Relaxed structures: Pm-3m RbAu(110) on Fd-3m Si(111)

6 cells of RbAu(110) on 11 of Si(111), with [1-12] along [2-31]; the film is strained by +3.8% and −2.6% in the plane and +0.3% along its normal. The learned potential PET-MAD placed the film on the substrate, for up to three pairs of terminations. DFT then relaxed up to 6 Å on each side of the interface, with the rest of the substrate held and the rest of the film rigid, and the same atoms of each slab alone.

The interface (48 Au, 11 H, 48 Rb and 176 Si atoms), relaxed in r2SCAN+rVV10:
283
Lattice="-1.9202 9.9774 0 -13.441 -3.3258 0 0 0 60.48" pbc="T T F"
H -13.43 -3.32 6.759
H -11.509 0.006 6.759
H -7.669 0.006 6.759
H -3.829 0.006 6.759
H -13.43 3.332 6.759
H -9.589 3.332 6.759
H -5.749 3.332 6.759
H -1.909 3.332 6.759
H -11.509 6.657 6.759
H -7.669 6.657 6.759
H -3.829 6.657 6.759
Si -13.432 -3.322 8.252
Si -11.512 0.004 8.252
Si -7.672 0.004 8.252
Si -3.832 0.004 8.252
Si -13.432 3.33 8.252
Si -9.592 3.33 8.252
Si -5.752 3.33 8.252
Si -1.911 3.33 8.252
Si -11.512 6.656 8.252
Si -7.672 6.656 8.252
Si -3.832 6.656 8.252
Si -11.513 -2.215 9.009
Si -13.433 1.111 9.009
Si -9.593 1.111 9.009
Si -5.753 1.111 9.009
Si -1.913 1.111 9.009
Si -11.513 4.437 9.009
Si -7.673 4.437 9.009
Si -3.833 4.437 9.009
Si -9.593 7.763 9.009
Si -5.753 7.763 9.009
Si -1.913 7.763 9.009
Si -11.512 -2.214 11.358
Si -13.432 1.112 11.358
Si -9.591 1.112 11.358
Si -5.751 1.112 11.358
Si -1.911 1.112 11.358
Si -11.512 4.438 11.358
Si -7.671 4.438 11.358
Si -3.831 4.438 11.358
Si -9.591 7.764 11.358
Si -5.751 7.764 11.358
Si -1.911 7.764 11.358
Si -13.431 -1.106 12.137
Si -9.591 -1.106 12.137
Si -5.751 -1.106 12.137
Si -11.511 2.22 12.137
Si -7.671 2.22 12.137
Si -3.831 2.22 12.137
Si -13.431 5.546 12.137
Si -9.591 5.546 12.137
Si -5.751 5.546 12.137
Si -1.911 5.546 12.137
Si -3.831 8.872 12.137
Si -13.441 -1.109 14.484
Si -9.601 -1.109 14.484
Si -5.76 -1.109 14.484
Si -11.521 2.217 14.484
Si -7.681 2.217 14.484
Si -3.84 2.217 14.484
Si -13.441 5.543 14.484
Si -9.601 5.543 14.484
Si -5.76 5.543 14.484
Si -1.92 5.543 14.484
Si -3.84 8.869 14.484
Si -11.521 0 15.268
Si -7.681 0 15.268
Si -3.84 0 15.268
Si 0 0 15.268
Si -13.441 3.326 15.268
Si -9.601 3.326 15.268
Si -5.76 3.326 15.268
Si -1.92 3.326 15.268
Si -11.521 6.652 15.268
Si -7.681 6.652 15.268
Si -3.84 6.652 15.268
Si -11.521 0 17.619
Si -7.681 0 17.619
Si -3.84 0 17.619
Si 0 0 17.619
Si -13.441 3.326 17.619
Si -9.601 3.326 17.619
Si -5.76 3.326 17.619
Si -1.92 3.326 17.619
Si -11.521 6.652 17.619
Si -7.681 6.652 17.619
Si -3.84 6.652 17.619
Si -11.521 -2.217 18.403
Si -13.441 1.109 18.403
Si -9.601 1.109 18.403
Si -5.76 1.109 18.403
Si -1.92 1.109 18.403
Si -11.521 4.434 18.403
Si -7.681 4.434 18.403
Si -3.84 4.434 18.403
Si -9.601 7.76 18.403
Si -5.76 7.76 18.403
Si -1.92 7.76 18.403
Si -11.521 -2.217 20.755
Si -13.441 1.109 20.755
Si -9.601 1.109 20.755
Si -5.76 1.109 20.755
Si -1.92 1.109 20.755
Si -11.521 4.434 20.755
Si -7.681 4.434 20.755
Si -3.84 4.434 20.755
Si -9.601 7.76 20.755
Si -5.76 7.76 20.755
Si -1.92 7.76 20.755
Si -13.441 -1.109 21.539
Si -9.601 -1.109 21.539
Si -5.76 -1.109 21.539
Si -11.521 2.217 21.539
Si -7.681 2.217 21.539
Si -3.84 2.217 21.539
Si -13.441 5.543 21.539
Si -9.601 5.543 21.539
Si -5.76 5.543 21.539
Si -1.92 5.543 21.539
Si -3.84 8.869 21.539
Si -13.441 -1.109 23.891
Si -9.601 -1.109 23.891
Si -5.76 -1.109 23.891
Si -11.521 2.217 23.891
Si -7.681 2.217 23.891
Si -3.84 2.217 23.891
Si -13.441 5.543 23.891
Si -9.601 5.543 23.891
Si -5.76 5.543 23.891
Si -1.92 5.543 23.891
Si -3.84 8.869 23.891
Si -11.521 0 24.675
Si -7.681 0 24.675
Si -3.84 0 24.675
Si 0 0 24.675
Si -13.441 3.326 24.675
Si -9.601 3.326 24.675
Si -5.76 3.326 24.675
Si -1.92 3.326 24.675
Si -11.521 6.652 24.675
Si -7.681 6.652 24.675
Si -3.84 6.652 24.675
Si -11.505 -0.02 27.034
Si -7.635 0.027 27.033
Si -3.84 0.022 27.047
Si -13.454 3.303 27.018
Si -9.544 3.34 27.008
Si -5.753 3.334 27.033
Si -1.877 3.336 27.027
Si -11.499 6.686 27.003
Si -7.631 6.684 27.04
Si -15.315 6.642 27.056
Si -3.825 6.696 27.052
Si -11.508 4.436 27.613
Si -9.586 1.116 27.739
Si -3.819 4.45 27.728
Si -1.893 1.11 27.768
Si -7.644 4.477 27.838
Si -9.567 7.777 27.765
Si -11.474 -2.224 27.881
Si -13.399 1.102 27.854
Si -5.738 1.146 27.901
Si -5.734 7.807 27.904
Si -1.891 7.752 27.887
Si -11.532 4.445 29.905
Si -9.598 1.114 30.071
Si -1.896 1.134 30.112
Si -3.847 4.438 30.067
Si -9.588 7.731 30.105
Si -13.402 1.121 30.242
Si -7.722 4.479 30.217
Si -11.414 -2.252 30.275
Si -5.758 1.145 30.312
Si -1.857 7.735 30.277
Si -5.696 7.861 30.324
Si -13.381 -1.143 30.93
Si -11.46 2.32 30.853
Si -9.731 5.52 30.884
Si -5.735 5.582 30.888
Si -5.816 -1.107 31.025
Si -9.485 -1.033 30.965
Si -7.769 2.251 30.968
Si -3.767 2.266 31.008
Si -13.316 5.461 31.039
Si -1.944 5.464 30.999
Si -3.705 8.956 31.073
Au -7.64 -0.802 32.642
Au -9.523 2.71 32.639
Au -11.687 4.384 32.597
Au -0.734 0.696 32.673
Au -2.896 3.879 32.69
Au -4.992 5.796 33.166
Rb -3.786 -0.305 33.724
Rb -12.848 0.968 33.709
Rb -10.565 -2.392 33.823
Rb -6.071 2.65 33.797
Rb -8.385 5.992 33.787
Rb -1.832 7.436 33.8
Rb -10.725 3.352 36.228
Rb -8.088 0.428 36.301
Rb -1.346 2.099 36.294
Au -3.682 8.565 36.441
Au -11.431 -0.389 36.534
Rb -4.002 4.93 36.478
Au -10.364 6.888 36.513
Au -4.702 1.261 36.597
Au -14.065 2.434 36.563
Au -7.378 4.137 36.56
Rb -13.751 5.981 36.708
Rb -6.975 7.679 36.679
Au -13.242 -2.573 39.341
Rb -9.882 -1.741 39.341
Au -6.522 -0.91 39.341
Rb -3.161 -0.079 39.341
Rb -12.762 1.03 39.341
Au -9.402 1.862 39.341
Rb -6.042 2.693 39.341
Au -2.681 3.524 39.341
Au -12.282 4.633 39.341
Rb -8.922 5.464 39.341
Au -5.561 6.296 39.341
Rb -2.201 7.127 39.341
Au -11.322 -0.356 42.212
Rb -7.962 0.476 42.212
Au -4.601 1.307 42.212
Rb -1.241 2.139 42.212
Au -14.202 2.416 42.212
Rb -10.842 3.247 42.212
Au -7.482 4.079 42.212
Rb -4.121 4.91 42.212
Rb -13.722 6.019 42.212
Au -10.362 6.85 42.212
Rb -7.002 7.682 42.212
Au -3.641 8.513 42.212
Au -13.242 -2.573 45.082
Rb -9.882 -1.741 45.082
Au -6.522 -0.91 45.082
Rb -3.161 -0.079 45.082
Rb -12.762 1.03 45.082
Au -9.402 1.862 45.082
Rb -6.042 2.693 45.082
Au -2.681 3.524 45.082
Au -12.282 4.633 45.082
Rb -8.922 5.464 45.082
Au -5.561 6.296 45.082
Rb -2.201 7.127 45.082
Au -11.322 -0.356 47.953
Rb -7.962 0.476 47.953
Au -4.601 1.307 47.953
Rb -1.241 2.139 47.953
Au -14.202 2.416 47.953
Rb -10.842 3.247 47.953
Au -7.482 4.079 47.953
Rb -4.121 4.91 47.953
Rb -13.722 6.019 47.953
Au -10.362 6.85 47.953
Rb -7.002 7.682 47.953
Au -3.641 8.513 47.953
Au -13.238 -2.567 50.826
Rb -9.878 -1.736 50.786
Au -6.518 -0.904 50.826
Rb -3.157 -0.073 50.786
Rb -12.758 1.036 50.786
Au -9.398 1.867 50.826
Rb -6.038 2.698 50.786
Au -2.677 3.53 50.826
Au -12.278 4.639 50.826
Rb -8.918 5.47 50.786
Au -5.557 6.302 50.826
Rb -2.197 7.133 50.786
Au -11.322 -0.352 53.549
Au -4.602 1.311 53.549
Au -14.203 2.42 53.549
Au -7.482 4.082 53.549
Au -10.362 6.854 53.549
Au -3.642 8.517 53.549
Rb -7.959 0.478 53.687
Rb -1.239 2.14 53.687
Rb -10.839 3.249 53.687
Rb -4.119 4.912 53.687
Rb -13.72 6.021 53.687
Rb -6.999 7.683 53.687

The strained slab of Pm-3m RbAu(110) alone (48 Au and 48 Rb atoms), relaxed in r2SCAN+rVV10:
96
Lattice="-1.9202 9.9774 0 -13.441 -3.3258 0 0 0 33.6" pbc="T T F"
Rb -9.743 -1.659 6.762
Rb -3.023 -0.002 6.758
Rb -12.632 1.103 6.758
Rb -5.909 2.767 6.76
Rb -8.793 5.54 6.76
Rb -2.074 7.196 6.763
Au -13.105 -2.499 6.905
Au -6.383 -0.839 6.905
Au -9.273 1.94 6.902
Au -2.553 3.597 6.902
Au -12.158 4.71 6.902
Au -5.439 6.379 6.902
Au -11.189 -0.269 9.615
Au -4.465 1.39 9.611
Au -14.065 2.497 9.614
Au -7.347 4.165 9.613
Au -10.223 6.938 9.614
Au -3.502 8.598 9.616
Rb -7.826 0.556 9.674
Rb -1.108 2.215 9.675
Rb -10.707 3.329 9.674
Rb -3.987 4.991 9.672
Rb -13.585 6.096 9.675
Rb -6.865 7.759 9.678
Au -13.112 -2.499 12.496
Rb -9.752 -1.668 12.496
Au -6.392 -0.837 12.496
Rb -3.031 -0.005 12.496
Rb -12.632 1.103 12.496
Au -9.272 1.935 12.496
Rb -5.912 2.766 12.496
Au -2.551 3.598 12.496
Au -12.152 4.706 12.496
Rb -8.792 5.538 12.496
Au -5.432 6.369 12.496
Rb -2.071 7.201 12.496
Au -11.192 -0.282 15.366
Rb -7.832 0.549 15.366
Au -4.472 1.381 15.366
Rb -1.111 2.212 15.366
Au -14.072 2.489 15.366
Rb -10.712 3.321 15.366
Au -7.352 4.152 15.366
Rb -3.992 4.984 15.366
Rb -13.592 6.092 15.366
Au -10.232 6.924 15.366
Rb -6.872 7.755 15.366
Au -3.512 8.586 15.366
Au -13.112 -2.499 18.237
Rb -9.752 -1.668 18.237
Au -6.392 -0.837 18.237
Rb -3.031 -0.005 18.237
Rb -12.632 1.103 18.237
Au -9.272 1.935 18.237
Rb -5.912 2.766 18.237
Au -2.551 3.598 18.237
Au -12.152 4.706 18.237
Rb -8.792 5.538 18.237
Au -5.432 6.369 18.237
Rb -2.071 7.201 18.237
Au -11.192 -0.282 21.107
Rb -7.832 0.549 21.107
Au -4.472 1.381 21.107
Rb -1.111 2.212 21.107
Au -14.072 2.489 21.107
Rb -10.712 3.321 21.107
Au -7.352 4.152 21.107
Rb -3.992 4.984 21.107
Rb -13.592 6.092 21.107
Au -10.232 6.924 21.107
Rb -6.872 7.755 21.107
Au -3.512 8.586 21.107
Rb -9.748 -1.663 23.94
Rb -3.027 0 23.94
Rb -12.628 1.109 23.94
Rb -5.908 2.772 23.94
Rb -8.788 5.543 23.94
Rb -2.067 7.206 23.94
Au -13.108 -2.494 23.981
Au -6.388 -0.831 23.981
Au -9.268 1.941 23.981
Au -2.547 3.604 23.981
Au -12.148 4.712 23.981
Au -5.428 6.375 23.981
Au -11.193 -0.279 26.704
Au -4.472 1.384 26.704
Au -14.073 2.493 26.704
Au -7.352 4.156 26.704
Au -10.232 6.927 26.704
Au -3.512 8.59 26.704
Rb -7.829 0.551 26.842
Rb -1.109 2.214 26.842
Rb -10.71 3.322 26.842
Rb -3.989 4.985 26.842
Rb -13.59 6.094 26.842
Rb -6.869 7.757 26.842
